Relaxed structures from a DFT study of interstitial O in GaN (P63mc)

They can include metastable forms, forms that only their symmetry keeps from distorting, and reference structures, such as a clean host or a free molecule. Many lattices were held, and may come from another functional. Learned potentials proposed many of the starting structures, and made any amorphous part.

A supercell with the defect (36 Ga, 36 N and 1 O atoms), relaxed in r2SCAN:
73
Lattice="-7.9599 2.7574 5.1846 7.9599 -2.7574 5.1846 4.7759 8.2721 5.1846" pbc="T T T"
N -0.013 1.823 1.957
Ga 1.589 0.908 2.587
Ga -1.618 1.032 2.691
N 6.363 -1.8 4.473
N 1.598 0.925 4.536
N -3.191 3.692 4.544
N 4.772 0.925 4.553
N -1.594 0.97 4.632
N 0.01 3.683 4.551
N 3.182 3.69 4.556
Ga 4.786 -0.917 5.185
Ga 3.184 1.849 5.188
Ga 6.369 1.834 5.188
Ga -3.207 1.863 5.202
Ga 0.026 1.854 5.199
Ga -1.589 4.586 5.192
Ga 1.597 4.619 5.187
Ga 4.775 4.618 5.182
O 3.732 7.04 6.44
N 4.766 -0.885 7.137
N 6.377 1.823 7.139
N -3.19 1.859 7.139
N 0.031 1.851 7.139
N 3.174 1.86 7.138
N -4.784 4.596 7.141
N -1.592 4.586 7.144
N 1.585 4.622 7.142
N 4.8 4.566 7.149
N 7.941 4.604 7.141
N 6.407 7.342 7.147
N -0.039 7.356 7.136
Ga -1.583 0.957 7.7
Ga 9.524 3.658 7.701
N 3.063 7.423 7.677
Ga 1.603 0.921 7.789
Ga 4.762 0.948 7.776
Ga 7.962 0.908 7.785
Ga 6.379 3.65 7.784
Ga -3.191 3.686 7.788
Ga 0.002 3.676 7.785
Ga 3.181 3.696 7.772
Ga -4.782 6.428 7.789
Ga -1.615 6.424 7.783
Ga 7.987 6.434 7.787
Ga 0.01 9.195 7.78
Ga 1.478 6.409 7.874
Ga 4.887 6.371 7.855
N -3.097 9.141 9.556
N 1.587 0.91 9.741
N -0.005 3.661 9.735
N 3.174 3.675 9.721
N 6.38 3.66 9.731
N 9.518 3.669 9.659
N -1.602 6.425 9.733
N 7.982 6.43 9.733
N 0.006 9.194 9.731
N 1.546 6.417 9.815
N 4.823 6.408 9.8
Ga 11.173 4.58 9.907
Ga 3.188 7.351 10.324
Ga -0.012 1.818 10.371
Ga 3.175 1.84 10.373
Ga 1.582 4.57 10.383
Ga 4.781 4.555 10.365
Ga 7.962 4.594 10.367
Ga -0.033 7.364 10.386
Ga 6.407 7.366 10.367
Ga -1.61 10.093 10.363
N 1.587 4.568 12.323
N 4.763 4.551 12.295
N 3.189 7.352 12.313
N 6.409 7.376 12.297
Ga 4.832 6.404 12.831

A supercell with the defect (36 Ga, 36 N and 1 O atoms), relaxed in HSE06:
73
Lattice="-7.9599 2.7574 5.1846 7.9599 -2.7574 5.1846 4.7759 8.2721 5.1846" pbc="T T T"
N -0.014 1.823 1.959
Ga 1.588 0.908 2.587
Ga -1.619 1.031 2.692
N 6.363 -1.805 4.476
N 1.598 0.925 4.538
N -3.191 3.692 4.545
N 4.772 0.925 4.553
N -1.595 0.971 4.631
N 0.01 3.684 4.552
N 3.182 3.689 4.556
Ga 4.786 -0.917 5.183
Ga 3.184 1.849 5.187
Ga 6.369 1.834 5.187
Ga -3.206 1.862 5.202
Ga 0.024 1.854 5.199
Ga -1.589 4.587 5.19
Ga 1.597 4.619 5.186
Ga 4.776 4.615 5.179
O 3.723 7.043 6.454
N 4.766 -0.884 7.138
N 6.377 1.823 7.14
N -3.189 1.858 7.14
N 0.029 1.851 7.14
N 3.174 1.86 7.138
N -4.784 4.596 7.142
N -1.592 4.586 7.144
N 1.585 4.622 7.144
N 4.8 4.564 7.148
N 7.943 4.603 7.142
N 6.408 7.342 7.146
N -0.04 7.355 7.137
Ga -1.583 0.955 7.702
Ga 9.526 3.659 7.702
N 3.054 7.429 7.663
Ga 1.602 0.922 7.787
Ga 4.762 0.948 7.776
Ga 7.962 0.908 7.785
Ga 6.379 3.649 7.783
Ga -3.191 3.686 7.787
Ga 0.002 3.677 7.785
Ga 3.181 3.695 7.772
Ga -4.782 6.429 7.787
Ga -1.615 6.424 7.781
Ga 4.893 6.367 7.85
Ga 7.988 6.434 7.786
Ga 0.009 9.195 7.779
Ga 1.478 6.411 7.875
N -3.098 9.141 9.561
N 1.587 0.911 9.741
N -0.005 3.661 9.736
N 3.174 3.675 9.723
N 6.38 3.661 9.731
N 9.522 3.67 9.662
N -1.601 6.424 9.733
N 7.982 6.43 9.734
N 0.008 9.194 9.731
N 1.547 6.416 9.815
N 4.823 6.409 9.792
Ga 11.177 4.578 9.92
Ga 3.188 7.351 10.32
Ga -0.011 1.818 10.37
Ga 3.175 1.84 10.373
Ga 1.582 4.571 10.383
Ga 4.781 4.557 10.364
Ga 7.962 4.594 10.366
Ga -0.031 7.363 10.386
Ga 6.406 7.365 10.367
Ga -1.608 10.094 10.361
N 1.587 4.569 12.324
N 4.763 4.553 12.295
N 3.191 7.351 12.313
N 6.406 7.375 12.298
Ga 4.831 6.404 12.836

A supercell with the defect (36 Ga, 36 N and 1 O atoms), relaxed in PBEsol:
73
Lattice="-7.9599 2.7574 5.1846 7.9599 -2.7574 5.1846 4.7759 8.2721 5.1846" pbc="T T T"
N -0.013 1.822 1.957
Ga 1.589 0.908 2.588
Ga -1.619 1.03 2.691
N 6.362 -1.799 4.474
N 1.598 0.926 4.537
N -3.192 3.693 4.544
N 4.771 0.926 4.553
N -1.595 0.97 4.631
N 0.01 3.683 4.551
N 3.182 3.69 4.557
Ga 4.785 -0.916 5.185
Ga 3.183 1.85 5.188
Ga 6.368 1.835 5.188
Ga -3.207 1.862 5.202
Ga 0.025 1.854 5.199
Ga -1.589 4.586 5.192
Ga 1.596 4.619 5.187
Ga 4.774 4.618 5.182
O 3.737 7.038 6.439
N 4.765 -0.884 7.137
N 6.377 1.822 7.139
N -3.19 1.859 7.139
N 0.03 1.851 7.139
N 3.173 1.86 7.138
N -4.785 4.596 7.142
N -1.592 4.586 7.144
N 1.585 4.623 7.142
N 4.801 4.564 7.148
N 7.941 4.604 7.14
N 6.409 7.342 7.146
N -0.041 7.357 7.136
Ga -1.583 0.958 7.7
Ga 9.524 3.658 7.701
N 3.065 7.423 7.667
Ga 1.602 0.923 7.79
Ga 4.761 0.949 7.776
Ga 7.962 0.907 7.785
Ga 6.38 3.648 7.784
Ga -3.191 3.687 7.788
Ga 0.002 3.678 7.786
Ga 3.181 3.696 7.773
Ga -4.783 6.429 7.79
Ga -1.615 6.424 7.783
Ga 7.989 6.434 7.787
Ga 0.009 9.196 7.781
Ga 1.479 6.412 7.873
Ga 4.897 6.365 7.858
N -3.097 9.141 9.559
N 1.587 0.911 9.742
N -0.005 3.662 9.735
N 3.174 3.676 9.722
N 6.38 3.66 9.73
N 9.516 3.669 9.66
N -1.602 6.425 9.733
N 7.982 6.43 9.733
N 0.006 9.194 9.731
N 1.547 6.418 9.814
N 4.825 6.407 9.801
Ga 11.171 4.58 9.907
Ga 3.188 7.35 10.321
Ga -0.012 1.818 10.371
Ga 3.174 1.841 10.374
Ga 1.581 4.57 10.383
Ga 4.78 4.553 10.366
Ga 7.96 4.594 10.367
Ga -0.033 7.364 10.386
Ga 6.408 7.366 10.369
Ga -1.611 10.094 10.364
N 1.587 4.567 12.323
N 4.762 4.551 12.296
N 3.19 7.351 12.312
N 6.408 7.377 12.299
Ga 4.832 6.404 12.833

A supercell with the defect (36 Ga, 36 N and 1 O atoms), relaxed in RPBE:
73
Lattice="-7.9599 2.7574 5.1846 7.9599 -2.7574 5.1846 4.7759 8.2721 5.1846" pbc="T T T"
N -0.012 1.821 1.956
Ga 1.589 0.907 2.586
Ga -1.617 1.031 2.69
N 6.361 -1.794 4.471
N 1.599 0.926 4.535
N -3.192 3.693 4.543
N 4.771 0.927 4.554
N -1.595 0.97 4.633
N 0.01 3.683 4.551
N 3.182 3.691 4.559
Ga 4.785 -0.916 5.185
Ga 6.369 1.835 5.187
Ga -3.209 1.864 5.201
Ga 0.027 1.854 5.199
Ga 3.183 1.851 5.189
Ga -1.589 4.584 5.192
Ga 1.596 4.621 5.187
Ga 4.773 4.623 5.185
O 3.735 7.037 6.428
N 4.767 -0.886 7.136
N 6.378 1.821 7.139
N -3.191 1.861 7.138
N 0.034 1.851 7.139
N 3.173 1.86 7.139
N -4.784 4.597 7.142
N -1.591 4.585 7.144
N 1.585 4.622 7.141
N 7.939 4.605 7.14
N 6.408 7.341 7.149
N -0.039 7.357 7.135
N 4.801 4.565 7.151
Ga -1.582 0.961 7.696
Ga 9.521 3.656 7.696
N 3.071 7.419 7.675
Ga 1.604 0.922 7.793
Ga 4.762 0.948 7.776
Ga 7.962 0.905 7.786
Ga 6.38 3.647 7.784
Ga -3.191 3.688 7.789
Ga 0.003 3.677 7.786
Ga 3.181 3.697 7.772
Ga -4.783 6.428 7.793
Ga -1.615 6.424 7.785
Ga 7.99 6.434 7.787
Ga 0.011 9.195 7.782
Ga 1.478 6.41 7.872
Ga 4.896 6.365 7.87
N -3.095 9.14 9.55
N 1.587 0.91 9.744
N -0.006 3.661 9.735
N 3.173 3.675 9.72
N 6.38 3.659 9.731
N 9.511 3.668 9.657
N -1.604 6.425 9.734
N 7.983 6.43 9.733
N 0.005 9.195 9.731
N 1.546 6.417 9.817
N 4.825 6.407 9.813
Ga 11.167 4.583 9.89
Ga 3.187 7.351 10.324
Ga -0.012 1.817 10.371
Ga 3.174 1.84 10.375
Ga 4.78 4.549 10.366
Ga 1.581 4.568 10.382
Ga 7.959 4.595 10.367
Ga -0.035 7.365 10.385
Ga 6.412 7.369 10.369
Ga -1.615 10.092 10.366
N 4.762 4.547 12.296
N 1.588 4.565 12.323
N 3.188 7.352 12.315
N 6.412 7.379 12.299
Ga 4.833 6.403 12.822
